Relaxed structures from a DFT study of As on Si's site at the 90° Shockley partial in Si (Fd-3m)

They can include metastable forms and reference structures, such as a clean host or a free molecule. Learned potentials proposed many of the starting structures, and made any amorphous part.

The defect in the dipole's cell (AsSi575, charge -1), relaxed in r2SCAN:
576
Lattice="18.8602 -18.9094 0.0129 21.0645 18.9094 -0.0214 0 0 15.3992" pbc="T T T"
Si 19.639 -16.153 0.018
Si 21.828 -15.351 0.019
Si 15.067 -12.999 0.015
Si 21.736 -12.994 0.013
Si 17.288 -12.207 0.016
Si 23.921 -12.164 0.011
Si 10.55 -9.861 0.017
Si 17.254 -9.843 0.012
Si 23.891 -9.823 0.008
Si 19.478 -9.06 0.011
Si 19.505 -6.701 0.011
Si 26.112 -6.7 -0.001
Si 8.263 -5.88 0.01
Si 15.064 -5.901 0.005
Si 21.729 -5.91 0.008
Si 28.323 -5.925 0.026
Si 21.831 -3.554 0.009
Si 28.362 -3.575 0.031
Si 15.166 -3.537 0.005
Si 3.678 -2.759 0.019
Si 17.435 -2.763 0.005
Si 24.06 -2.757 -0.002
Si 17.75 -0.418 0.015
Si 1.079 0.393 0.029
Si 19.985 0.392 -0.004
Si 20.281 2.74 0.009
Si 34.012 2.706 0.013
Si 7.344 2.79 0.001
Si 13.756 2.89 0.016
Si 29.335 3.443 0.046
Si 22.527 3.541 0.006
Si 36.222 3.547 0.004
Si 15.968 3.598 0.007
Si 29.368 5.838 0.022
Si 16.025 5.934 0.009
Si 22.633 5.899 0.006
Si 31.61 6.65 -0.001
Si 18.236 6.704 0.003
Si 24.874 6.68 0.007
Si 24.903 9.047 0.004
Si 11.641 9.063 -0.01
Si 18.252 9.051 0.005
Si 13.848 9.823 0.025
Si 20.46 9.845 -0.001
Si 27.135 9.833 0.014
Si 20.422 12.201 -0.004
Si 27.108 12.208 0.001
Si 16.015 12.939 -0.011
Si 22.631 12.993 -0.005
Si 22.534 15.352 -0.008
Si 18.097 16.13 -0.011
Si 3.347 -0.4 0.08
Si 7.634 0.427 0.071
Si 13.82 12.157 0.058
Si 30.578 -2.851 0.16
Si 13.36 0.607 0.262
Si 31.113 -0.605 0.659
Si 11.145 0.614 1.254
Si 33.322 -0.603 1.663
Si 11.723 -3.426 1.805
Si 10.587 2.866 1.759
Si 16.32 -16.15 1.942
Si 18.522 -15.35 1.944
Si 18.418 -12.994 1.938
Si 25.024 -12.961 1.922
Si 13.896 -12.253 1.938
Si 20.625 -12.204 1.936
Si 13.89 -9.862 1.93
Si 20.587 -9.85 1.933
Si 27.182 -9.82 1.906
Si 16.126 -9.067 1.939
Si 29.4 -9.094 1.926
Si 9.434 -9.035 1.943
Si 22.795 -9.05 1.934
Si 29.39 -6.773 1.933
Si 16.159 -6.693 1.941
Si 22.815 -6.701 1.931
Si 9.438 -6.635 1.93
Si 18.401 -5.916 1.937
Si 25.029 -5.919 1.924
Si 11.686 -5.824 1.869
Si 18.507 -3.555 1.94
Si 25.109 -3.569 1.921
Si 4.835 -3.534 1.948
Si 33.735 -2.894 1.927
Si 20.75 -2.76 1.93
Si 14.057 -2.705 1.909
Si 21.047 -0.412 1.919
Si 27.627 -0.443 1.864
Si 23.306 0.397 1.85
Si 37.703 0.399 1.914
Si 16.984 2.748 1.937
Si 23.637 2.739 1.924
Si 4.077 2.759 1.933
Si 32.737 3.395 1.93
Si 19.211 3.54 1.933
Si 25.919 3.504 1.903
Si 6.229 3.606 1.905
Si 12.723 3.727 1.921
Si 32.723 5.809 1.92
Si 19.31 5.895 1.929
Si 26.002 5.876 1.925
Si 12.741 6.035 1.93
Si 14.957 6.734 1.934
Si 21.533 6.694 1.928
Si 8.343 6.767 1.862
Si 28.274 9.035 1.938
Si 14.955 9.063 1.946
Si 21.563 9.054 1.926
Si 17.155 9.843 1.929
Si 23.787 9.846 1.925
Si 17.115 12.187 1.927
Si 23.758 12.21 1.923
Si 19.307 12.985 1.922
Si 25.981 13.009 1.926
Si 19.206 15.336 1.914
Si 21.393 16.14 1.916
Si 21.077 18.499 1.926
Si 31.584 -6.012 2.021
Si 27.323 -2.792 1.967
Si 7.059 -2.706 1.956
Si 14.541 -0.379 2.008
Si 4.479 0.412 2
Si 16.759 0.394 1.961
Si 30.393 2.664 2.029
Si 28.258 6.64 1.96
Si 31.561 -3.686 2.09
Si 6.794 -0.34 2.107
Si 29.799 0.364 2.329
Si 11.244 -0.343 3.463
Si 34.243 0.335 3.678
Si 9.474 3.682 3.694
Si 26.082 -9.07 3.839
Si 12.778 -9.026 3.846
Si 26.078 -6.742 3.85
Si 12.793 -6.631 3.824
Si 24.036 -2.804 3.847
Si 10.663 -2.648 3.753
Si 24.205 -0.464 3.819
Si 36.558 -0.42 3.784
Si 1.1 0.401 3.846
As 26.464 0.393 3.777
Si 33.982 2.702 3.829
Si 13.699 2.779 3.827
Si 22.535 3.542 3.845
Si 36.206 3.528 3.836
Si 22.642 5.903 3.847
Si 9.452 6.007 3.764
Si 24.884 6.688 3.843
Si 24.919 9.062 3.845
Si 20.414 12.191 3.848
Si 27.151 12.255 3.846
Si 22.621 12.983 3.846
Si 22.517 15.34 3.84
Si 18.101 16.142 3.838
Si 19.646 -16.149 3.869
Si 21.832 -15.345 3.87
Si 15.059 -13.016 3.858
Si 21.732 -12.995 3.862
Si 17.281 -12.222 3.861
Si 23.924 -12.197 3.857
Si 10.554 -9.861 3.862
Si 17.251 -9.859 3.859
Si 23.883 -9.854 3.855
Si 19.474 -9.074 3.858
Si 19.5 -6.719 3.856
Si 28.295 -6.04 3.855
Si 15.05 -5.873 3.863
Si 21.719 -5.926 3.855
Si 8.325 -5.801 3.864
Si 28.316 -3.731 3.866
Si 21.811 -3.578 3.851
Si 34.807 -3.613 3.878
Si 15.126 -3.5 3.869
Si 8.314 -3.387 3.854
Si 3.654 -2.768 3.864
Si 17.414 -2.75 3.866
Si 3.334 -0.407 3.87
Si 17.733 -0.405 3.921
Si 13.443 0.421 3.9
Si 19.996 0.392 3.872
Si 20.29 2.74 3.854
Si 27.028 2.786 3.871
Si 7.3 2.892 3.856
Si 15.918 3.548 3.857
Si 29.371 5.846 3.914
Si 16.003 5.9 3.858
Si 18.219 6.683 3.852
Si 31.618 6.651 3.854
Si 11.646 6.772 3.851
Si 18.242 9.034 3.85
Si 11.636 9.093 3.858
Si 13.855 9.814 3.878
Si 20.451 9.835 3.851
Si 27.156 9.864 3.855
Si 13.835 12.138 3.91
Si 16.014 12.954 3.861
Si 30.451 -2.869 4.027
Si 29.358 3.452 3.982
Si 7.708 0.602 4.123
Si 29.902 -0.611 4.524
Si 9.914 0.606 5.123
Si 27.703 -0.613 5.547
Si 10.453 2.85 5.627
Si 11.714 -3.435 5.738
Si 33.404 -0.435 5.713
Si 37.691 0.392 5.704
Si 8.357 6.747 5.714
Si 21.098 18.507 5.742
Si 16.296 -16.159 5.787
Si 18.505 -15.361 5.792
Si 18.408 -13.003 5.79
Si 25.023 -12.946 5.796
Si 13.936 -12.21 5.784
Si 20.618 -12.213 5.788
Si 20.578 -9.859 5.786
Si 13.909 -9.835 5.77
Si 27.189 -9.829 5.76
Si 16.141 -9.056 5.781
Si 22.786 -9.065 5.78
Si 29.395 -9.065 5.794
Si 9.434 -9.042 5.788
Si 16.17 -6.691 5.778
Si 22.799 -6.72 5.782
Si 29.387 -6.741 5.802
Si 9.437 -6.643 5.785
Si 31.593 -6.002 5.843
Si 18.41 -5.917 5.78
Si 25.011 -5.949 5.776
Si 11.681 -5.831 5.762
Si 4.819 -3.551 5.78
Si 18.519 -3.562 5.778
Si 25.06 -3.614 5.785
Si 27.267 -2.895 5.761
Si 20.761 -2.762 5.778
Si 33.695 -2.797 5.784
Si 7.029 -2.709 5.77
Si 14.019 -2.699 5.818
Si 21.066 -0.417 5.783
Si 4.319 0.406 5.822
Si 16.601 0.401 5.844
Si 23.293 0.407 5.779
Si 16.973 2.742 5.784
Si 23.617 2.749 5.773
Si 4.081 2.77 5.782
Si 19.207 3.534 5.776
Si 25.88 3.536 5.786
Si 32.858 3.51 5.787
Si 6.239 3.628 5.8
Si 12.669 3.58 5.753
Si 12.709 5.927 5.762
Si 19.309 5.893 5.776
Si 25.989 5.899 5.772
Si 32.781 5.883 5.775
Si 14.923 6.691 5.784
Si 21.535 6.686 5.773
Si 28.238 6.675 5.809
Si 14.938 9.031 5.799
Si 21.563 9.046 5.773
Si 28.266 9.056 5.786
Si 17.147 9.812 5.776
Si 23.787 9.834 5.772
Si 17.118 12.155 5.772
Si 23.753 12.199 5.768
Si 19.303 12.984 5.771
Si 25.974 12.994 5.77
Si 19.21 15.341 5.765
Si 21.399 16.143 5.766
Si 31.567 -3.678 5.9
Si 6.53 -0.374 5.883
Si 14.278 -0.339 5.945
Si 30.636 2.682 5.897
Si 31.218 0.371 6.179
Si 9.819 -0.372 7.31
Si 26.749 0.35 7.546
Si 10.413 -2.68 7.596
Si 24.441 -0.419 7.641
Si 34.508 0.37 7.601
Si 9.471 3.674 7.587
Si 9.444 5.997 7.641
Si 19.64 -16.153 7.718
Si 21.829 -15.351 7.719
Si 15.067 -12.999 7.715
Si 21.736 -12.994 7.713
Si 17.288 -12.207 7.716
Si 23.921 -12.164 7.712
Si 10.55 -9.861 7.716
Si 17.254 -9.844 7.712
Si 23.892 -9.822 7.708
Si 12.782 -9.052 7.697
Si 19.478 -9.06 7.711
Si 26.1 -9.038 7.685
Si 12.812 -6.669 7.674
Si 19.505 -6.701 7.71
Si 26.114 -6.698 7.701
Si 8.263 -5.88 7.709
Si 15.064 -5.901 7.704
Si 21.729 -5.909 7.707
Si 28.325 -5.923 7.718
Si 21.83 -3.553 7.707
Si 28.365 -3.572 7.729
Si 34.8 -3.636 7.685
Si 8.189 -3.508 7.698
Si 15.166 -3.538 7.704
Si 3.678 -2.759 7.719
Si 17.435 -2.764 7.703
Si 24.059 -2.756 7.703
Si 17.75 -0.418 7.71
Si 36.717 -0.414 7.662
Si 1.079 0.394 7.729
Si 19.986 0.392 7.689
Si 20.282 2.739 7.702
Si 27.033 2.703 7.668
Si 34.013 2.706 7.715
Si 7.344 2.79 7.701
Si 13.756 2.891 7.716
Si 29.334 3.443 7.748
Si 22.528 3.541 7.702
Si 36.222 3.546 7.705
Si 15.968 3.598 7.705
Si 29.368 5.838 7.722
Si 16.025 5.934 7.708
Si 22.634 5.899 7.7
Si 31.61 6.649 7.699
Si 11.65 6.739 7.682
Si 18.237 6.704 7.702
Si 24.875 6.679 7.703
Si 24.903 9.047 7.701
Si 11.641 9.062 7.691
Si 18.252 9.051 7.704
Si 13.848 9.823 7.725
Si 20.46 9.845 7.698
Si 27.135 9.833 7.713
Si 20.422 12.201 7.696
Si 27.108 12.208 7.7
Si 16.016 12.938 7.689
Si 22.631 12.993 7.694
Si 22.534 15.351 7.692
Si 18.098 16.13 7.689
Si 3.347 -0.4 7.78
Si 7.634 0.427 7.771
Si 13.821 12.157 7.757
Si 30.584 -2.852 7.859
Si 13.36 0.608 7.961
Si 31.125 -0.609 8.365
Si 11.145 0.614 8.953
Si 33.331 -0.606 9.362
Si 11.723 -3.426 9.505
Si 10.588 2.866 9.459
Si 16.321 -16.149 9.642
Si 18.523 -15.349 9.644
Si 18.419 -12.993 9.638
Si 25.024 -12.961 9.622
Si 13.894 -12.256 9.638
Si 20.627 -12.202 9.636
Si 13.889 -9.864 9.629
Si 20.589 -9.847 9.632
Si 27.182 -9.819 9.606
Si 16.126 -9.067 9.638
Si 29.399 -9.091 9.624
Si 9.432 -9.038 9.642
Si 22.797 -9.045 9.634
Si 29.389 -6.768 9.631
Si 16.159 -6.692 9.64
Si 22.819 -6.695 9.631
Si 9.437 -6.636 9.63
Si 18.402 -5.914 9.636
Si 25.033 -5.909 9.625
Si 11.686 -5.824 9.568
Si 18.509 -3.552 9.639
Si 25.119 -3.558 9.628
Si 4.834 -3.535 9.648
Si 33.737 -2.897 9.628
Si 20.754 -2.756 9.629
Si 14.058 -2.705 9.607
Si 21.048 -0.408 9.611
Si 27.6 -0.425 9.585
Si 23.311 0.394 9.563
Si 37.703 0.399 9.614
Si 16.985 2.748 9.635
Si 23.634 2.738 9.617
Si 4.077 2.759 9.633
Si 32.729 3.389 9.63
Si 19.213 3.538 9.63
Si 25.918 3.498 9.616
Si 6.229 3.606 9.604
Si 12.723 3.727 9.621
Si 32.719 5.803 9.62
Si 19.311 5.894 9.627
Si 25.998 5.872 9.62
Si 12.741 6.035 9.63
Si 14.958 6.734 9.634
Si 21.534 6.691 9.625
Si 8.343 6.767 9.561
Si 28.271 9.033 9.637
Si 14.955 9.063 9.646
Si 21.563 9.052 9.625
Si 17.156 9.843 9.629
Si 23.787 9.843 9.624
Si 17.114 12.187 9.627
Si 23.758 12.209 9.622
Si 19.307 12.985 9.622
Si 25.981 13.008 9.626
Si 19.206 15.335 9.615
Si 21.392 16.14 9.615
Si 21.077 18.499 9.625
Si 31.585 -6.011 9.72
Si 27.334 -2.78 9.657
Si 7.059 -2.706 9.656
Si 14.542 -0.378 9.706
Si 4.479 0.412 9.7
Si 16.76 0.394 9.658
Si 30.381 2.65 9.733
Si 28.255 6.636 9.66
Si 31.562 -3.686 9.792
Si 6.793 -0.34 9.806
Si 29.795 0.346 10.021
Si 11.244 -0.343 11.162
Si 34.245 0.336 11.379
Si 9.475 3.682 11.393
Si 26.083 -9.069 11.538
Si 12.774 -9.031 11.546
Si 26.08 -6.74 11.549
Si 12.791 -6.633 11.524
Si 24.053 -2.759 11.547
Si 10.663 -2.649 11.453
Si 24.287 -0.408 11.522
Si 36.558 -0.42 11.484
Si 1.099 0.401 11.546
Si 26.498 0.381 11.477
Si 33.981 2.703 11.528
Si 13.7 2.779 11.527
Si 22.536 3.538 11.544
Si 36.206 3.529 11.536
Si 22.641 5.9 11.547
Si 9.453 6.007 11.463
Si 24.884 6.684 11.543
Si 18.242 9.032 11.55
Si 24.917 9.059 11.545
Si 20.413 12.19 11.547
Si 27.149 12.253 11.546
Si 22.621 12.982 11.545
Si 22.517 15.339 11.54
Si 18.1 16.142 11.538
Si 19.646 -16.149 11.569
Si 21.833 -15.345 11.57
Si 15.06 -13.014 11.558
Si 21.732 -12.995 11.562
Si 17.283 -12.218 11.561
Si 23.925 -12.196 11.557
Si 10.549 -9.868 11.562
Si 17.255 -9.854 11.558
Si 23.883 -9.852 11.555
Si 19.479 -9.066 11.557
Si 19.508 -6.708 11.556
Si 28.294 -6.035 11.554
Si 15.049 -5.874 11.563
Si 21.73 -5.909 11.555
Si 8.324 -5.802 11.563
Si 28.313 -3.726 11.562
Si 21.831 -3.556 11.55
Si 34.807 -3.613 11.58
Si 15.126 -3.499 11.569
Si 8.313 -3.388 11.553
Si 3.653 -2.768 11.564
Si 17.416 -2.749 11.565
Si 3.333 -0.408 11.57
Si 17.733 -0.402 11.62
Si 13.444 0.421 11.599
Si 20.001 0.39 11.571
Si 20.289 2.74 11.554
Si 26.992 2.704 11.575
Si 7.3 2.892 11.555
Si 15.919 3.547 11.556
Si 29.361 5.828 11.614
Si 16.004 5.9 11.558
Si 31.609 6.639 11.554
Si 18.22 6.681 11.552
Si 11.645 6.774 11.551
Si 11.635 9.096 11.558
Si 13.855 9.815 11.578
Si 20.451 9.833 11.551
Si 27.154 9.862 11.554
Si 13.834 12.138 11.61
Si 16.014 12.953 11.562
Si 30.45 -2.867 11.726
Si 29.322 3.431 11.679
Si 7.708 0.601 11.823
Si 29.894 -0.615 12.229
Si 9.914 0.606 12.822
Si 27.68 -0.61 13.223
Si 10.453 2.851 13.326
Si 11.713 -3.435 13.438
Si 33.404 -0.432 13.414
Si 37.689 0.392 13.405
Si 8.357 6.747 13.413
Si 21.097 18.506 13.443
Si 16.296 -16.158 13.486
Si 18.505 -15.36 13.491
Si 18.409 -13.002 13.489
Si 25.023 -12.946 13.495
Si 13.936 -12.209 13.483
Si 20.618 -12.212 13.488
Si 20.579 -9.857 13.485
Si 13.909 -9.834 13.47
Si 27.189 -9.828 13.459
Si 16.142 -9.054 13.481
Si 22.787 -9.062 13.479
Si 29.394 -9.061 13.495
Si 9.432 -9.044 13.489
Si 16.172 -6.689 13.478
Si 22.802 -6.716 13.481
Si 29.385 -6.736 13.503
Si 9.436 -6.644 13.485
Si 31.592 -6 13.544
Si 18.412 -5.914 13.48
Si 25.012 -5.943 13.474
Si 11.681 -5.832 13.462
Si 4.819 -3.552 13.479
Si 18.521 -3.558 13.479
Si 25.068 -3.607 13.477
Si 27.276 -2.891 13.467
Si 20.766 -2.758 13.478
Si 33.692 -2.795 13.484
Si 7.029 -2.709 13.47
Si 14.019 -2.699 13.518
Si 21.066 -0.412 13.491
Si 4.319 0.406 13.521
Si 16.602 0.401 13.546
Si 23.297 0.404 13.47
Si 16.973 2.743 13.485
Si 23.614 2.749 13.48
Si 4.081 2.77 13.482
Si 19.208 3.532 13.478
Si 25.879 3.533 13.478
Si 32.853 3.509 13.485
Si 6.239 3.628 13.499
Si 12.669 3.581 13.453
Si 12.709 5.927 13.461
Si 19.309 5.891 13.477
Si 25.984 5.897 13.479
Si 32.781 5.882 13.474
Si 14.923 6.69 13.483
Si 21.536 6.683 13.474
Si 28.234 6.671 13.509
Si 14.938 9.031 13.499
Si 21.562 9.044 13.474
Si 28.264 9.054 13.487
Si 17.147 9.812 13.476
Si 23.787 9.832 13.472
Si 17.117 12.154 13.472
Si 23.753 12.197 13.468
Si 19.303 12.983 13.47
Si 25.974 12.994 13.469
Si 19.21 15.341 13.465
Si 21.399 16.143 13.466
Si 31.564 -3.676 13.599
Si 6.529 -0.374 13.582
Si 14.279 -0.339 13.646
Si 30.63 2.682 13.587
Si 31.218 0.373 13.871
Si 9.82 -0.372 15.009
Si 26.75 0.346 15.236
Si 10.413 -2.68 15.295
Si 24.442 -0.42 15.336
Si 34.505 0.37 15.303
Si 9.471 3.674 15.286
Si 9.444 5.998 15.34
Si 12.782 -9.052 15.397
Si 26.099 -9.04 15.384
Si 12.812 -6.669 15.374
Si 34.799 -3.635 15.384
Si 8.189 -3.508 15.397
Si 36.716 -0.414 15.364
Si 27.034 2.7 15.363
Si 11.65 6.739 15.381
